Relaxed structures from a DFT study of these cases:
- tetrakis(dimethylamido)zirconium adsorbed on bare Co(0001)
- the reaction Zr(NMe2)4 → Zr(NMe2)3* + NMe2* (Zr(NMe2)4 = tetrakis(dimethylamido)zirconium) on bare Co(0001)
- the reaction Zr(NMe2)4 → C8H23N4Zr* + H* (by C-H scission; Zr(NMe2)4 = tetrakis(dimethylamido)zirconium) on bare Co(0001)

They can include metastable forms and reference structures, such as a clean host or a free molecule. Learned potentials proposed many of the starting structures, and made any amorphous part.

A slab (C8Co64H24N4Zr, net moment 114.6 μB), relaxed in r2SCAN+rVV10 with the first 32 atoms held:
101
Lattice="9.8533 0 0 -4.9267 8.5332 0 0 0 27.5" pbc="T T F"
Co 0 1.422 6
Co 2.463 1.422 6
Co 4.927 1.422 6
Co 7.39 1.422 6
Co -1.232 3.556 6
Co 1.232 3.556 6
Co 3.695 3.556 6
Co 6.158 3.556 6
Co -2.463 5.689 6
Co 0 5.689 6
Co 2.463 5.689 6
Co 4.927 5.689 6
Co -3.695 7.822 6
Co -1.232 7.822 6
Co 1.232 7.822 6
Co 3.695 7.822 6
Co 1.232 0.711 8.001
Co 3.695 0.711 8.001
Co 6.158 0.711 8.001
Co 8.622 0.711 8.001
Co 0 2.844 8.001
Co 2.463 2.844 8.001
Co 4.927 2.844 8.001
Co 7.39 2.844 8.001
Co -1.232 4.978 8.001
Co 1.232 4.978 8.001
Co 3.695 4.978 8.001
Co 6.158 4.978 8.001
Co -2.463 7.111 8.001
Co 0 7.111 8.001
Co 2.463 7.111 8.001
Co 4.927 7.111 8.001
Co -0.005 1.418 10.036
Co 7.388 1.422 10.039
Co -1.235 3.564 10.028
Co -2.47 5.692 10.045
Co -0.003 5.693 10.042
Co 2.461 5.684 10.044
Co 4.918 5.684 10.042
Co -3.697 7.827 10.043
Co -1.237 7.841 10.048
Co 1.228 7.828 10.042
Co 3.69 7.817 10.043
Co 4.92 1.45 10.11
Co 2.462 1.451 10.113
Co 1.261 3.546 10.097
Co 6.125 3.544 10.098
Co 3.693 3.513 10.152
Co 8.618 0.696 11.947
Co -0.023 2.834 11.938
Co 7.413 2.84 11.948
Co 1.218 0.692 11.961
Co 3.698 0.709 12.025
Co 6.166 0.7 11.961
Co -1.234 4.987 11.957
Co 1.219 5.008 11.963
Co 3.685 4.972 11.963
Co 6.154 5.008 11.955
Co -2.462 7.117 11.961
Co -0.001 7.123 11.952
Co 2.466 7.113 11.968
Co 4.915 7.113 11.959
Co 2.383 2.856 12.307
Co 4.988 2.866 12.299
N 1.838 3.005 14.341
N 5.491 3.112 14.342
H 6.126 5.139 14.279
H 6.977 1.601 14.428
H -0.185 2.342 14.442
H 7.599 3.253 14.434
H 0.592 4.716 14.372
H -1.896 6.578 14.442
H 0.509 7.263 14.54
H 1.005 1.065 14.561
H 4.41 4.924 14.612
H 2.313 5.058 14.567
Zr 3.691 1.985 14.767
C 6.784 2.607 14.805
C 1.527 4.347 14.829
C 5.398 4.497 14.808
H -3.15 7.757 14.834
C 0.805 2.1 14.857
N -1.173 8.473 14.993
C -2.15 7.421 15.111
C 0.148 7.969 15.308
H 5.81 0.244 15.364
H 6.832 2.606 15.905
H 1.385 4.347 15.918
H 5.618 4.566 15.881
H 0.749 2.16 15.955
H -2.183 7.023 16.139
H 0.154 7.453 16.28
H 3.521 4.486 16.744
N 3.636 2.376 16.838
H 3.657 0.359 17.444
C 3.562 3.677 17.473
C 3.633 1.359 17.874
H 2.668 3.762 18.111
H 4.431 3.86 18.126
H 2.734 1.435 18.506
H 4.499 1.466 18.547

A slab (C8Co64H24N4Zr, net moment 114.8 μB), relaxed in r2SCAN+rVV10 with the first 32 atoms held:
101
Lattice="9.8533 0 0 -4.9267 8.5332 0 0 0 27.5" pbc="T T F"
Co 0 1.422 6
Co 2.463 1.422 6
Co 4.927 1.422 6
Co 7.39 1.422 6
Co -1.232 3.556 6
Co 1.232 3.556 6
Co 3.695 3.556 6
Co 6.158 3.556 6
Co -2.463 5.689 6
Co 0 5.689 6
Co 2.463 5.689 6
Co 4.927 5.689 6
Co -3.695 7.822 6
Co -1.232 7.822 6
Co 1.232 7.822 6
Co 3.695 7.822 6
Co 1.232 0.711 8.001
Co 3.695 0.711 8.001
Co 6.158 0.711 8.001
Co 8.622 0.711 8.001
Co 0 2.844 8.001
Co 2.463 2.844 8.001
Co 4.927 2.844 8.001
Co 7.39 2.844 8.001
Co -1.232 4.978 8.001
Co 1.232 4.978 8.001
Co 3.695 4.978 8.001
Co 6.158 4.978 8.001
Co -2.463 7.111 8.001
Co 0 7.111 8.001
Co 2.463 7.111 8.001
Co 4.927 7.111 8.001
Co 0.002 1.42 10.04
Co 2.462 1.43 10.04
Co 4.91 1.411 10.032
Co 6.179 3.524 10.031
Co 1.22 3.555 10.04
Co -2.452 5.732 10.032
Co 0.016 5.686 10.031
Co 4.879 5.684 10.035
Co 1.23 7.825 10.044
Co 3.689 7.843 10.034
Co 7.382 1.456 10.109
Co -1.268 3.541 10.085
Co 3.69 3.593 10.084
Co 2.488 5.68 10.108
Co -3.667 7.805 10.085
Co -1.258 7.806 10.108
Co 6.161 4.976 11.85
Co 4.918 2.838 11.937
Co -1.223 4.985 11.937
Co 4.922 7.115 11.942
Co 1.223 0.712 11.961
Co 3.69 0.706 11.969
Co 6.152 0.713 11.976
Co 8.614 0.72 11.969
Co -0.001 2.85 11.962
Co 2.46 2.84 11.964
Co 1.237 4.979 11.968
Co 0.002 7.111 11.975
Co 2.465 7.117 11.973
Co 7.343 2.929 12.334
Co 3.772 4.968 12.328
Co -2.5 7.04 12.331
N 7.275 3.048 14.412
N 3.925 4.978 14.406
N -2.592 6.918 14.407
H 5.589 1.768 14.469
H -0.617 3.839 14.484
Zr 6.153 4.983 14.476
H 2.287 0.495 14.575
H 3.878 2.873 14.648
H -0.765 5.871 14.647
H 2.138 6.103 14.584
H 3.612 7.067 14.61
H -4.223 8.258 14.617
H 7.126 0.959 14.727
H -0.712 2.101 14.718
H 2.314 3.656 14.802
H -0.627 7.615 14.806
C 3.177 6.121 14.947
C -3.185 8.148 14.947
C 6.564 1.877 14.95
C -1.212 3.052 14.953
C 3.383 3.766 15.036
C -1.274 6.756 15.037
H 6.416 1.935 16.035
H -1.188 3.194 16.04
H 3.15 6.1 16.043
H -3.146 8.167 16.043
H 3.508 3.803 16.128
H -1.37 6.664 16.129
H 5.168 6.723 16.456
N 6.215 4.883 16.581
C 5.568 6.027 17.195
H 7.204 3.15 17.272
C 6.705 4.038 17.644
H 4.727 5.721 17.838
H -3.587 6.596 17.829
H 5.884 3.707 18.301
H -2.431 4.578 18.285

A slab (C8Co64H24N4Zr, net moment 114.6 μB), relaxed in r2SCAN+rVV10 with the first 32 atoms held:
101
Lattice="9.8533 0 0 -4.9267 8.5332 0 0 0 27.5" pbc="T T F"
Co 0 1.422 6
Co 2.463 1.422 6
Co 4.927 1.422 6
Co 7.39 1.422 6
Co -1.232 3.556 6
Co 1.232 3.556 6
Co 3.695 3.556 6
Co 6.158 3.556 6
Co -2.463 5.689 6
Co 0 5.689 6
Co 2.463 5.689 6
Co 4.927 5.689 6
Co -3.695 7.822 6
Co -1.232 7.822 6
Co 1.232 7.822 6
Co 3.695 7.822 6
Co 1.232 0.711 8.001
Co 3.695 0.711 8.001
Co 6.158 0.711 8.001
Co 8.622 0.711 8.001
Co 0 2.844 8.001
Co 2.463 2.844 8.001
Co 4.927 2.844 8.001
Co 7.39 2.844 8.001
Co -1.232 4.978 8.001
Co 1.232 4.978 8.001
Co 3.695 4.978 8.001
Co 6.158 4.978 8.001
Co -2.463 7.111 8.001
Co 0 7.111 8.001
Co 2.463 7.111 8.001
Co 4.927 7.111 8.001
Co -0.011 1.417 10.045
Co 4.93 1.418 10.039
Co 7.387 1.43 10.044
Co -0.017 5.689 10.032
Co 4.936 5.69 10.034
Co -3.699 7.835 10.046
Co -1.237 7.834 10.042
Co 2.458 1.46 10.112
Co 1.252 3.542 10.073
Co 3.665 3.544 10.071
Co -1.232 3.562 10.053
Co 6.151 3.561 10.051
Co -2.468 5.691 10.07
Co 2.458 5.715 10.056
Co 1.257 7.804 10.097
Co 3.663 7.803 10.102
Co 1.227 4.982 11.944
Co 3.697 4.991 11.944
Co 1.224 0.709 11.975
Co 3.698 0.707 11.966
Co 6.155 0.718 11.957
Co 8.618 0.718 11.964
Co 7.388 2.85 11.972
Co -0.006 2.86 11.962
Co 4.927 2.858 11.954
Co -1.218 4.981 11.989
Co 6.141 4.98 11.988
Co -2.467 7.111 11.976
Co -0.005 7.1 11.958
Co 4.926 7.099 11.966
Co 2.465 2.896 12.315
Co 2.457 7.076 12.321
N 2.472 2.638 14.311
N 2.436 7.269 14.32
H 8.577 0.479 14.434
H 1.26 0.89 14.385
H 6.188 0.497 14.515
H 3.648 0.877 14.493
H 0.372 2.431 14.528
H 4.571 2.392 14.483
H 5.638 4.28 14.499
H -0.731 5.639 14.502
H 0.336 7.519 14.488
H 4.535 7.469 14.544
Zr 2.449 4.95 14.578
C 1.297 1.917 14.8
C 3.643 1.932 14.826
C 1.264 7.974 14.839
C 3.611 7.98 14.828
H -1.242 4.297 15.528
C 5.51 4.702 15.501
C -0.611 5.2 15.497
H 6.138 5.606 15.552
N 0.773 4.881 15.765
N 4.124 5.011 15.766
H 1.329 1.81 15.895
H 3.646 1.929 15.929
H 1.258 7.964 15.942
H 3.576 8.059 15.925
H 5.911 3.979 16.229
H -1.014 5.913 16.234
C 0.912 4.275 17.075
C 3.977 5.588 17.09
H 0.213 3.435 17.194
H 1.921 3.88 17.23
H 2.966 5.975 17.249
H 4.672 6.428 17.23
H 4.186 4.853 17.883
H 0.703 4.992 17.883

A slab (C8Co64H24N4Zr, net moment 114.9 μB), relaxed in r2SCAN+rVV10 with the first 32 atoms held:
101
Lattice="9.8533 0 0 -4.9267 8.5332 0 0 0 27.5" pbc="T T F"
Co 0 1.422 6
Co 2.463 1.422 6
Co 4.927 1.422 6
Co 7.39 1.422 6
Co -1.232 3.556 6
Co 1.232 3.556 6
Co 3.695 3.556 6
Co 6.158 3.556 6
Co -2.463 5.689 6
Co 0 5.689 6
Co 2.463 5.689 6
Co 4.927 5.689 6
Co -3.695 7.822 6
Co -1.232 7.822 6
Co 1.232 7.822 6
Co 3.695 7.822 6
Co 1.232 0.711 8.001
Co 3.695 0.711 8.001
Co 6.158 0.711 8.001
Co 8.622 0.711 8.001
Co 0 2.844 8.001
Co 2.463 2.844 8.001
Co 4.927 2.844 8.001
Co 7.39 2.844 8.001
Co -1.232 4.978 8.001
Co 1.232 4.978 8.001
Co 3.695 4.978 8.001
Co 6.158 4.978 8.001
Co -2.463 7.111 8.001
Co 0 7.111 8.001
Co 2.463 7.111 8.001
Co 4.927 7.111 8.001
Co 4.906 1.424 10.043
Co 7.383 1.418 10.025
Co 1.268 3.553 10.039
Co 6.149 3.552 10.033
Co 2.462 5.701 10.024
Co 4.948 5.69 10.028
Co -1.237 7.837 10.038
Co 1.216 7.821 10.031
Co 3.69 7.812 10.039
Co 0.006 1.388 10.062
Co 3.67 3.548 10.097
Co -1.245 3.591 10.063
Co -2.438 5.689 10.089
Co -0.033 5.674 10.088
Co -3.678 7.861 10.104
Co 2.415 1.456 10.152
Co 8.576 0.715 11.943
Co 0.026 2.827 11.875
Co 7.39 2.825 11.941
Co 1.249 4.99 11.931
Co 3.725 5.018 11.941
Co 2.437 7.119 11.934
Co 4.938 7.109 11.946
Co 3.632 0.711 11.974
Co 6.122 0.699 11.95
Co 4.952 2.831 11.951
Co 6.2 4.981 11.966
Co -2.45 7.081 11.995
Co -0.022 7.101 11.97
Co 2.501 2.924 12.3
Co 1.147 0.712 12.379
Co -1.133 4.859 12.383
H 4.064 5.058 14.173
H 8.38 0.587 14.32
N 0.655 0.565 14.418
N 2.876 3.31 14.384
N -0.826 4.335 14.409
H 4.173 7.508 14.357
Zr 0.81 2.748 14.523
H 4.941 2.879 14.46
H 7.473 2.893 14.536
H 2.342 5.365 14.45
H 3.903 1.464 14.563
H 6.934 4.562 14.714
C 3.167 4.703 14.721
H 0.454 5.993 14.737
C 4.274 8.531 14.753
H 2.661 0.098 14.915
C 3.992 2.502 14.878
H -3.37 7.265 14.937
C -2.104 3.867 14.962
H -1.234 6.303 15.093
C -0.446 5.543 15.159
C -3.277 8.334 15.179
H 3.386 4.827 15.79
H 4.133 8.477 15.841
H 4.068 2.543 15.974
H -2.059 3.784 16.056
H -0.271 5.306 16.22
H -3.421 8.466 16.261
H -1.044 1.915 16.578
N 0.886 2.782 16.624
H 2.738 3.614 17.164
C -0.27 2.217 17.289
C 1.853 3.176 17.618
H -0.009 1.327 17.884
H -0.736 2.939 17.979
H 2.179 2.32 18.232
H 1.433 3.921 18.314

A slab (C8Co64H24N4Zr, net moment 114.7 μB), relaxed in r2SCAN+rVV10 with the first 32 atoms held:
101
Lattice="9.8533 0 0 -4.9267 8.5332 0 0 0 27.5" pbc="T T F"
Co 0 1.422 6
Co 2.463 1.422 6
Co 4.927 1.422 6
Co 7.39 1.422 6
Co -1.232 3.556 6
Co 1.232 3.556 6
Co 3.695 3.556 6
Co 6.158 3.556 6
Co -2.463 5.689 6
Co 0 5.689 6
Co 2.463 5.689 6
Co 4.927 5.689 6
Co -3.695 7.822 6
Co -1.232 7.822 6
Co 1.232 7.822 6
Co 3.695 7.822 6
Co 1.232 0.711 8.001
Co 3.695 0.711 8.001
Co 6.158 0.711 8.001
Co 8.622 0.711 8.001
Co 0 2.844 8.001
Co 2.463 2.844 8.001
Co 4.927 2.844 8.001
Co 7.39 2.844 8.001
Co -1.232 4.978 8.001
Co 1.232 4.978 8.001
Co 3.695 4.978 8.001
Co 6.158 4.978 8.001
Co -2.463 7.111 8.001
Co 0 7.111 8.001
Co 2.463 7.111 8.001
Co 4.927 7.111 8.001
Co 2.465 1.421 10.045
Co 7.378 1.413 10.032
Co 3.682 3.553 10.044
Co 0.003 5.702 10.033
Co 2.47 5.685 10.046
Co -3.7 7.833 10.041
Co 3.7 7.817 10.043
Co 4.929 1.425 10.053
Co -0.007 1.459 10.098
Co -1.215 3.544 10.055
Co 1.196 3.543 10.102
Co 6.153 3.586 10.073
Co -2.491 5.676 10.071
Co 4.954 5.672 10.113
Co -1.233 7.818 10.051
Co 1.229 7.823 10.071
Co 7.39 2.84 11.942
Co -1.221 4.977 11.942
Co 1.235 0.709 11.958
Co 3.696 0.71 11.973
Co 6.165 0.725 11.99
Co 8.607 0.716 11.96
Co 2.465 2.841 11.963
Co 4.935 2.836 11.963
Co 1.219 4.987 11.967
Co 3.687 4.976 11.974
Co -2.453 7.109 11.956
Co -0.008 7.099 11.988
Co 2.459 7.112 11.977
Co 4.923 7.119 11.968
Co -0.037 2.859 12.321
Co 6.204 4.957 12.314
N 0.12 2.746 14.32
N 5.979 5.089 14.309
H 2.236 2.928 14.44
H 3.86 4.913 14.388
H 6.977 0.815 14.499
H 9.141 0.802 14.49
H 1.059 0.851 14.525
H 4.751 3.373 14.517
H 1.341 4.466 14.54
H -3.039 7.03 14.486
H -0.865 7.004 14.495
H 5.042 6.987 14.501
Zr -1.884 3.913 14.577
C 0.143 1.38 14.844
C 1.321 3.412 14.829
C 4.768 4.429 14.797
C 5.954 6.455 14.83
H 5.564 1.039 15.533
C 6.661 1.137 15.496
C -0.57 6.687 15.5
H 0.526 6.781 15.56
N 7.074 2.496 15.764
N -0.995 5.332 15.767
H 0.126 1.384 15.946
H 1.368 3.348 15.926
H 4.696 4.503 15.893
H 5.957 6.455 15.932
H 7.083 0.432 16.23
H -1.003 7.398 16.223
C 6.619 2.916 17.076
C -0.573 4.919 17.093
H 5.543 2.728 17.196
H 6.781 3.986 17.234
H 0.501 5.104 17.236
H -0.741 3.85 17.253
H 7.138 2.375 17.882
H -1.108 5.467 17.883

A slab (C8Co64H24N4Zr, net moment 114.6 μB), relaxed in r2SCAN+rVV10 with the first 32 atoms held:
101
Lattice="9.8533 0 0 -4.9267 8.5332 0 0 0 27.5" pbc="T T F"
Co 0 1.422 6
Co 2.463 1.422 6
Co 4.927 1.422 6
Co 7.39 1.422 6
Co -1.232 3.556 6
Co 1.232 3.556 6
Co 3.695 3.556 6
Co 6.158 3.556 6
Co -2.463 5.689 6
Co 0 5.689 6
Co 2.463 5.689 6
Co 4.927 5.689 6
Co -3.695 7.822 6
Co -1.232 7.822 6
Co 1.232 7.822 6
Co 3.695 7.822 6
Co 1.232 0.711 8.001
Co 3.695 0.711 8.001
Co 6.158 0.711 8.001
Co 8.622 0.711 8.001
Co 0 2.844 8.001
Co 2.463 2.844 8.001
Co 4.927 2.844 8.001
Co 7.39 2.844 8.001
Co -1.232 4.978 8.001
Co 1.232 4.978 8.001
Co 3.695 4.978 8.001
Co 6.158 4.978 8.001
Co -2.463 7.111 8.001
Co 0 7.111 8.001
Co 2.463 7.111 8.001
Co 4.927 7.111 8.001
Co 4.924 1.434 10.026
Co 3.684 3.554 10.037
Co 6.162 3.555 10.036
Co -2.476 5.689 10.028
Co -0.005 5.694 10.037
Co 2.466 5.686 10.028
Co 4.921 5.7 10.039
Co -1.235 7.824 10.037
Co 1.225 7.823 10.037
Co 2.427 1.412 10.08
Co 7.414 1.406 10.082
Co -1.208 3.539 10.081
Co 1.199 3.544 10.081
Co -3.7 7.856 10.082
Co 3.693 7.857 10.083
Co -0.006 1.425 10.282
Co 3.72 0.718 11.93
Co 6.119 0.707 11.943
Co 7.391 2.834 11.941
Co 2.448 2.85 11.942
Co -1.254 5.006 11.935
Co 1.24 5.011 11.945
Co -2.448 7.09 11.944
Co 2.446 7.083 11.936
Co 4.93 7.121 11.947
Co 4.925 2.863 11.953
Co 3.702 4.972 11.958
Co 6.141 4.974 11.953
Co -0.004 7.113 11.953
Co 1.312 0.672 12.266
Co 8.527 0.653 12.278
Co -0.008 2.954 12.271
H 5.965 0.019 14.349
H 3.871 1.113 14.27
H -1.608 4.985 14.313
N 8.057 0.308 14.381
N -0.064 3.524 14.363
H 2.76 6.744 14.427
H -1.766 7.296 14.366
N 1.866 0.426 14.468
H 6.468 1.703 14.52
H 1.956 4.157 14.485
H -3.475 6.882 14.514
H 7.685 3.351 14.617
H 0.77 5.455 14.559
Zr 0.006 1.41 14.669
H 2.716 2.354 14.726
H 4.433 7.194 14.674
C 6.715 0.681 14.816
C -1.35 4.046 14.832
C -2.716 7.593 14.843
C 2.966 1.301 14.874
C 0.972 4.419 14.877
C 3.407 7.499 14.901
H 6.608 0.58 15.905
H 3.233 1.147 15.929
H -1.322 4.254 15.91
H -2.582 7.498 15.931
H 0.997 4.396 15.977
H 3.257 7.464 15.99
N -0.048 1.403 16.778
H 7.867 2.246 16.799
H 1.803 0.516 17.244
C 8.634 1.88 17.485
C 0.915 0.911 17.736
H 8.175 1.084 18.095
H -0.974 2.705 18.173
H 0.493 0.104 18.357
H 1.244 1.703 18.429

A slab (C8Co64H24N4Zr, net moment 114.6 μB), relaxed in r2SCAN+rVV10 with the first 32 atoms held:
101
Lattice="9.8533 0 0 -4.9267 8.5332 0 0 0 27.5" pbc="T T F"
Co 0 1.422 6
Co 2.463 1.422 6
Co 4.927 1.422 6
Co 7.39 1.422 6
Co -1.232 3.556 6
Co 1.232 3.556 6
Co 3.695 3.556 6
Co 6.158 3.556 6
Co -2.463 5.689 6
Co 0 5.689 6
Co 2.463 5.689 6
Co 4.927 5.689 6
Co -3.695 7.822 6
Co -1.232 7.822 6
Co 1.232 7.822 6
Co 3.695 7.822 6
Co 1.232 0.711 8.001
Co 3.695 0.711 8.001
Co 6.158 0.711 8.001
Co 8.622 0.711 8.001
Co 0 2.844 8.001
Co 2.463 2.844 8.001
Co 4.927 2.844 8.001
Co 7.39 2.844 8.001
Co -1.232 4.978 8.001
Co 1.232 4.978 8.001
Co 3.695 4.978 8.001
Co 6.158 4.978 8.001
Co -2.463 7.111 8.001
Co 0 7.111 8.001
Co 2.463 7.111 8.001
Co 4.927 7.111 8.001
Co 4.907 1.404 10.027
Co 6.181 3.516 10.018
Co 1.224 3.557 10.04
Co -2.454 5.731 10.024
Co 0.019 5.681 10.033
Co 4.879 5.707 10.048
Co 1.233 7.821 10.041
Co 0.008 1.419 10.058
Co 2.457 1.421 10.058
Co 7.381 1.451 10.092
Co -1.261 3.536 10.101
Co 3.692 3.594 10.083
Co 2.486 5.678 10.097
Co -3.682 7.821 10.111
Co -1.259 7.8 10.095
Co 3.696 7.839 10.051
Co 6.147 4.949 11.823
Co 4.937 2.82 11.923
Co -1.224 4.992 11.931
Co 3.721 0.694 11.959
Co 6.157 0.702 11.97
Co 8.586 0.744 11.954
Co 2.468 2.833 11.974
Co 0.012 2.852 11.992
Co 1.245 4.988 11.965
Co 0.011 7.099 11.968
Co 2.468 7.108 11.967
Co 4.913 7.136 12.018
Co 1.243 0.718 12.071
Co -2.485 7.047 12.241
Co 7.373 2.917 12.319
Co 3.755 4.935 12.286
H 1.237 2.189 13.001
C -3.794 7.784 13.801
H 5.03 7.382 13.992
N -2.754 6.882 14.209
H 1.181 0.229 14.297
N 3.917 4.798 14.336
Zr 6.124 4.906 14.41
H 4.509 2.768 14.536
N 7.356 3.101 14.468
H 6.166 1.36 14.619
H 7.903 1.077 14.726
H -0.381 2.999 14.671
H 2.787 3.024 14.677
H -1.033 4.625 14.684
H 3.144 6.738 14.678
H -1.453 8.47 14.697
C 3.758 3.469 14.934
H 1.98 5.434 14.895
C 7.099 1.77 15.014
C -1.232 3.598 15.025
H -0.812 6.856 14.999
C 3.031 5.717 15.052
C -1.716 7.466 15.054
H 3.85 3.515 16.029
H 7.052 1.78 16.114
H -1.245 3.586 16.123
H 3.242 5.7 16.129
H -2.045 7.525 16.097
H 5.497 7.315 16.369
N 6.036 5.277 16.49
H 6.396 3.288 17.079
C 5.668 6.531 17.111
C 6.181 4.265 17.512
H 4.746 6.434 17.705
H -3.407 6.888 17.805
H 5.265 4.161 18.116
H 6.997 4.506 18.214
